Relaxed structures from a DFT study of TaCl5 adsorbed on Si(100)-(2×1), with one Cl on each dimer atom

They can include metastable forms and reference structures, such as a clean host or a free molecule. Learned potentials proposed many of the starting structures, and made any amorphous part.

A slab (Cl13H16Si56Ta), relaxed in r2SCAN+rVV10 with the first 32 atoms held:
86
Lattice="10.8715 0 0 0 10.8715 0 0 0 32" pbc="T T F"
H 0.805 0.805 5.004
H 6.24 0.804 5
H 1.913 1.913 5.004
H 7.35 1.914 5
H 3.523 3.523 5.004
H 8.958 3.522 5
H 4.63 4.63 5.004
H 10.068 4.632 5
H 0.804 6.24 5
H 6.241 6.241 5.004
H 7.348 7.348 5.004
H 1.914 7.35 5
H 3.522 8.958 5
H 8.959 8.959 5.004
H 4.632 10.068 5
H 10.066 10.066 5.004
Si 0 0 5.927
Si 5.436 0 5.927
Si 2.718 2.718 5.927
Si 8.154 2.718 5.927
Si 0 5.436 5.927
Si 5.436 5.436 5.927
Si 2.718 8.154 5.927
Si 8.154 8.154 5.927
Si 4.077 1.359 7.286
Si 9.513 1.359 7.286
Si 1.359 4.077 7.286
Si 6.795 4.077 7.286
Si 4.077 6.795 7.286
Si 9.513 6.795 7.286
Si 1.359 9.513 7.286
Si 6.795 9.513 7.286
Si 8.132 0.022 8.645
Si 5.459 2.695 8.641
Si 10.849 2.74 8.644
Si 8.176 5.414 8.64
Si 2.696 5.458 8.643
Si 0.02 8.134 8.643
Si 5.414 8.177 8.644
Si 2.74 10.85 8.64
Si 1.357 1.354 9.92
Si 4.079 4.076 9.918
Si 6.8 6.797 9.92
Si 9.513 9.513 9.927
Si 6.794 1.36 10.08
Si 9.509 4.078 10.078
Si 1.357 6.797 10.076
Si 4.076 9.517 10.078
Si 2.721 2.711 11.235
Si 5.443 5.434 11.235
Si 0 0 11.251
Si 8.154 8.154 11.251
Si 5.434 0.004 11.478
Si 8.151 2.72 11.479
Si 10.866 5.441 11.471
Si 2.713 8.16 11.471
Si 9.578 1.297 12.729
Si 4.008 1.428 12.731
Si 1.418 4.003 12.701
Si 6.726 4.147 12.731
Si 4.152 6.737 12.701
Si 9.447 6.863 12.737
Si 6.857 9.448 12.728
Si 1.292 9.579 12.737
Si 2.212 0.506 13.949
Si 0.503 2.22 13.942
Si 4.928 3.227 13.948
Si 3.216 4.939 13.886
Si 7.648 5.942 13.949
Si 5.935 7.652 13.941
Si 8.652 10.374 13.941
Si 10.363 8.663 13.954
Cl 2.562 5.592 15.75
Cl 2.707 0.015 15.885
Cl 8.148 0.006 15.871
Cl 0.019 2.745 15.87
Cl 5.417 2.738 15.882
Cl 8.14 5.449 15.885
Cl 5.409 8.137 15.869
Cl 10.839 8.188 15.897
Cl 2.779 3.119 18.438
Cl 5.044 5.384 18.432
Cl 0.53 5.384 18.535
Cl 2.781 7.633 18.53
Ta 2.803 5.361 18.974
Cl 2.85 5.319 21.204

A slab (Cl13H16Si56Ta), relaxed in r2SCAN+rVV10 with the first 32 atoms held:
86
Lattice="10.8715 0 0 0 10.8715 0 0 0 32" pbc="T T F"
H 0.805 0.805 5.004
H 6.24 0.804 5
H 1.913 1.913 5.004
H 7.35 1.914 5
H 3.523 3.523 5.004
H 8.958 3.522 5
H 4.63 4.63 5.004
H 10.068 4.632 5
H 0.804 6.24 5
H 6.241 6.241 5.004
H 7.348 7.348 5.004
H 1.914 7.35 5
H 3.522 8.958 5
H 8.959 8.959 5.004
H 4.632 10.068 5
H 10.066 10.066 5.004
Si 0 0 5.927
Si 5.436 0 5.927
Si 2.718 2.718 5.927
Si 8.154 2.718 5.927
Si 0 5.436 5.927
Si 5.436 5.436 5.927
Si 2.718 8.154 5.927
Si 8.154 8.154 5.927
Si 4.077 1.359 7.286
Si 9.513 1.359 7.286
Si 1.359 4.077 7.286
Si 6.795 4.077 7.286
Si 4.077 6.795 7.286
Si 9.513 6.795 7.286
Si 1.359 9.513 7.286
Si 6.795 9.513 7.286
Si 8.132 0.022 8.643
Si 5.458 2.696 8.643
Si 10.85 2.74 8.643
Si 8.175 5.414 8.643
Si 2.697 5.458 8.643
Si 0.022 8.132 8.642
Si 5.414 8.175 8.643
Si 2.74 10.85 8.642
Si 1.359 1.358 9.922
Si 4.077 4.077 9.922
Si 6.795 6.795 9.922
Si 9.514 9.514 9.922
Si 6.795 1.36 10.077
Si 9.512 4.077 10.077
Si 1.359 6.795 10.077
Si 4.077 9.513 10.077
Si 0 0.001 11.246
Si 2.718 2.716 11.243
Si 5.436 5.436 11.245
Si 8.156 8.154 11.242
Si 5.436 0.001 11.473
Si 8.154 2.718 11.476
Si 0 5.436 11.473
Si 2.717 8.155 11.473
Si 9.579 1.294 12.728
Si 4.011 1.424 12.725
Si 1.424 4.009 12.721
Si 6.73 4.143 12.727
Si 4.142 6.73 12.723
Si 9.448 6.861 12.724
Si 6.863 9.449 12.72
Si 1.293 9.579 12.727
Si 2.215 0.504 13.94
Si 0.504 2.215 13.941
Si 4.931 3.222 13.939
Si 3.22 4.932 13.932
Si 7.651 5.941 13.937
Si 5.94 7.653 13.931
Si 10.367 8.657 13.939
Si 8.656 10.368 13.94
Cl 2.714 0.005 15.874
Cl 0.012 2.714 15.876
Cl 5.42 2.727 15.877
Cl 2.704 5.422 15.865
Cl 8.151 5.452 15.874
Cl 5.45 8.172 15.862
Cl 10.864 8.158 15.874
Cl 8.157 10.86 15.875
Cl 2.666 8.169 18.359
Cl 5.522 5.414 18.497
Cl 2.455 5.16 19.517
Ta 4.076 6.821 19.525
Cl 5.676 8.501 19.483
Cl 4.047 6.873 21.787

A slab (Cl13H16Si56Ta), relaxed in r2SCAN+rVV10 with the first 32 atoms held:
86
Lattice="10.8715 0 0 0 10.8715 0 0 0 32" pbc="T T F"
H 0.805 0.805 5.004
H 6.24 0.804 5
H 1.913 1.913 5.004
H 7.35 1.914 5
H 3.523 3.523 5.004
H 8.958 3.522 5
H 4.63 4.63 5.004
H 10.068 4.632 5
H 0.804 6.24 5
H 6.241 6.241 5.004
H 7.348 7.348 5.004
H 1.914 7.35 5
H 3.522 8.958 5
H 8.959 8.959 5.004
H 4.632 10.068 5
H 10.066 10.066 5.004
Si 0 0 5.927
Si 5.436 0 5.927
Si 2.718 2.718 5.927
Si 8.154 2.718 5.927
Si 0 5.436 5.927
Si 5.436 5.436 5.927
Si 2.718 8.154 5.927
Si 8.154 8.154 5.927
Si 4.077 1.359 7.286
Si 9.513 1.359 7.286
Si 1.359 4.077 7.286
Si 6.795 4.077 7.286
Si 4.077 6.795 7.286
Si 9.513 6.795 7.286
Si 1.359 9.513 7.286
Si 6.795 9.513 7.286
Si 8.132 0.022 8.643
Si 5.457 2.696 8.643
Si 10.85 2.74 8.643
Si 8.176 5.414 8.643
Si 2.696 5.458 8.643
Si 0.022 8.132 8.643
Si 5.415 8.175 8.643
Si 2.739 10.851 8.644
Si 1.359 1.36 9.924
Si 4.077 4.077 9.922
Si 6.795 6.795 9.924
Si 9.513 9.513 9.923
Si 6.795 1.36 10.077
Si 9.513 4.077 10.079
Si 1.359 6.795 10.077
Si 4.077 9.513 10.077
Si 10.87 0.001 11.246
Si 2.718 2.72 11.246
Si 5.436 5.435 11.246
Si 8.155 8.154 11.246
Si 5.436 0.001 11.474
Si 8.153 2.718 11.475
Si 0.001 5.437 11.475
Si 2.718 8.154 11.474
Si 9.577 1.294 12.728
Si 4.013 1.426 12.725
Si 1.425 4.013 12.727
Si 6.729 4.142 12.727
Si 4.141 6.729 12.725
Si 9.448 6.861 12.728
Si 6.861 9.449 12.725
Si 1.293 9.578 12.725
Si 2.213 0.506 13.932
Si 0.503 2.216 13.94
Si 4.932 3.222 13.941
Si 3.222 4.934 13.941
Si 7.651 5.939 13.94
Si 5.941 7.649 13.933
Si 10.369 8.658 13.942
Si 8.657 10.368 13.942
Cl 2.7 0.019 15.873
Cl 0.013 2.704 15.878
Cl 5.423 2.724 15.878
Cl 2.731 5.433 15.878
Cl 8.142 5.45 15.878
Cl 5.455 8.135 15.874
Cl 10.869 8.169 15.878
Cl 8.156 10.858 15.878
Cl 5.439 0.077 18.428
Cl 2.694 8.118 18.422
Cl 2.4 0.276 19.53
Cl 5.73 7.919 19.534
Ta 4.065 9.533 19.548
Cl 4.06 9.533 21.813

A slab (Cl13H16Si56Ta), relaxed in r2SCAN+rVV10 with the first 32 atoms held:
86
Lattice="10.8715 0 0 0 10.8715 0 0 0 32" pbc="T T F"
H 0.805 0.805 5.004
H 6.24 0.804 5
H 1.913 1.913 5.004
H 7.35 1.914 5
H 3.523 3.523 5.004
H 8.958 3.522 5
H 4.63 4.63 5.004
H 10.068 4.632 5
H 0.804 6.24 5
H 6.241 6.241 5.004
H 7.348 7.348 5.004
H 1.914 7.35 5
H 3.522 8.958 5
H 8.959 8.959 5.004
H 4.632 10.068 5
H 10.066 10.066 5.004
Si 0 0 5.927
Si 5.436 0 5.927
Si 2.718 2.718 5.927
Si 8.154 2.718 5.927
Si 0 5.436 5.927
Si 5.436 5.436 5.927
Si 2.718 8.154 5.927
Si 8.154 8.154 5.927
Si 4.077 1.359 7.286
Si 9.513 1.359 7.286
Si 1.359 4.077 7.286
Si 6.795 4.077 7.286
Si 4.077 6.795 7.286
Si 9.513 6.795 7.286
Si 1.359 9.513 7.286
Si 6.795 9.513 7.286
Si 8.136 0.026 8.638
Si 5.458 2.702 8.641
Si 10.843 2.746 8.647
Si 8.185 5.406 8.649
Si 2.695 5.453 8.64
Si 0.018 8.129 8.64
Si 5.426 8.164 8.642
Si 2.729 10.861 8.644
Si 1.345 1.374 9.935
Si 4.077 4.079 9.924
Si 6.81 6.781 9.932
Si 9.511 9.513 9.917
Si 4.078 9.512 10.046
Si 6.829 1.394 10.067
Si 9.516 4.074 10.106
Si 1.325 6.758 10.068
Si 8.18 8.138 11.248
Si 10.843 0.015 11.25
Si 2.696 2.749 11.256
Si 5.458 5.408 11.254
Si 5.461 0.022 11.396
Si 2.696 8.129 11.394
Si 8.168 2.736 11.535
Si 10.855 5.417 11.539
Si 4.053 1.432 12.638
Si 4.107 6.727 12.642
Si 1.287 9.533 12.64
Si 6.865 9.485 12.646
Si 9.574 1.285 12.808
Si 1.429 4.013 12.826
Si 6.74 4.157 12.814
Si 9.432 6.855 12.8
Si 2.335 0.382 13.807
Si 5.831 7.76 13.817
Si 0.631 2.074 13.922
Si 4.908 3.196 13.935
Si 3.275 4.959 13.947
Si 10.394 8.676 13.938
Si 8.639 10.318 13.949
Si 7.524 6.076 13.966
Cl 5.261 8.344 15.698
Cl 2.929 10.659 15.68
Cl 10.708 5.101 15.829
Cl 5.154 2.62 15.892
Cl 3.074 5.527 15.906
Cl 0.091 8.397 15.892
Cl 8.095 10.556 15.913
Cl 0.604 1.966 16.047
Cl 7.605 6.053 16.015
Cl 8.39 2.928 16.122
Ta 10.059 3.67 17.572
Cl 1.253 4.003 18.543
Cl 9.77 1.74 18.801
Cl 8.888 5.078 18.877

A slab (Cl13H16Si56Ta), relaxed in r2SCAN+rVV10 with the first 32 atoms held:
86
Lattice="10.8715 0 0 0 10.8715 0 0 0 32" pbc="T T F"
H 0.805 0.805 5.004
H 6.24 0.804 5
H 1.913 1.913 5.004
H 7.35 1.914 5
H 3.523 3.523 5.004
H 8.958 3.522 5
H 4.63 4.63 5.004
H 10.068 4.632 5
H 0.804 6.24 5
H 6.241 6.241 5.004
H 7.348 7.348 5.004
H 1.914 7.35 5
H 3.522 8.958 5
H 8.959 8.959 5.004
H 4.632 10.068 5
H 10.066 10.066 5.004
Si 0 0 5.927
Si 5.436 0 5.927
Si 2.718 2.718 5.927
Si 8.154 2.718 5.927
Si 0 5.436 5.927
Si 5.436 5.436 5.927
Si 2.718 8.154 5.927
Si 8.154 8.154 5.927
Si 4.077 1.359 7.286
Si 9.513 1.359 7.286
Si 1.359 4.077 7.286
Si 6.795 4.077 7.286
Si 4.077 6.795 7.286
Si 9.513 6.795 7.286
Si 1.359 9.513 7.286
Si 6.795 9.513 7.286
Si 8.13 0.024 8.642
Si 5.457 2.697 8.645
Si 10.85 2.741 8.64
Si 8.176 5.413 8.644
Si 2.698 5.456 8.643
Si 0.022 8.132 8.643
Si 5.413 8.176 8.64
Si 2.741 10.85 8.644
Si 1.361 1.365 9.92
Si 4.077 4.077 9.927
Si 6.789 6.793 9.92
Si 9.511 9.515 9.918
Si 6.795 1.359 10.08
Si 9.513 4.073 10.078
Si 1.361 6.793 10.076
Si 4.081 9.512 10.078
Si 10.869 0.008 11.235
Si 8.146 8.157 11.235
Si 2.717 2.719 11.251
Si 5.435 5.437 11.251
Si 5.438 -0.001 11.479
Si 8.155 2.716 11.479
Si 0.005 5.43 11.471
Si 2.724 8.149 11.471
Si 9.582 1.291 12.731
Si 4.012 1.422 12.729
Si 1.426 4.011 12.736
Si 6.732 4.142 12.729
Si 4.143 6.728 12.736
Si 9.438 6.854 12.701
Si 6.863 9.444 12.731
Si 1.3 9.588 12.701
Si 2.214 0.5 13.942
Si 0.505 2.213 13.949
Si 4.936 3.218 13.942
Si 7.654 5.94 13.942
Si 5.941 7.649 13.949
Si 10.373 8.653 13.886
Si 8.661 10.365 13.948
Si 3.225 4.929 13.953
Cl 0.153 8 15.75
Cl 0.011 2.707 15.884
Cl 5.44 2.714 15.872
Cl 2.748 5.405 15.896
Cl 8.179 5.456 15.87
Cl 5.447 8.143 15.884
Cl 2.697 10.846 15.87
Cl 8.17 10.855 15.881
Cl 8.537 8.22 18.426
Cl 10.8 10.482 18.43
Cl 10.797 5.968 18.532
Cl 2.178 8.22 18.536
Ta 10.777 8.241 18.971
Cl 10.722 8.29 21.201
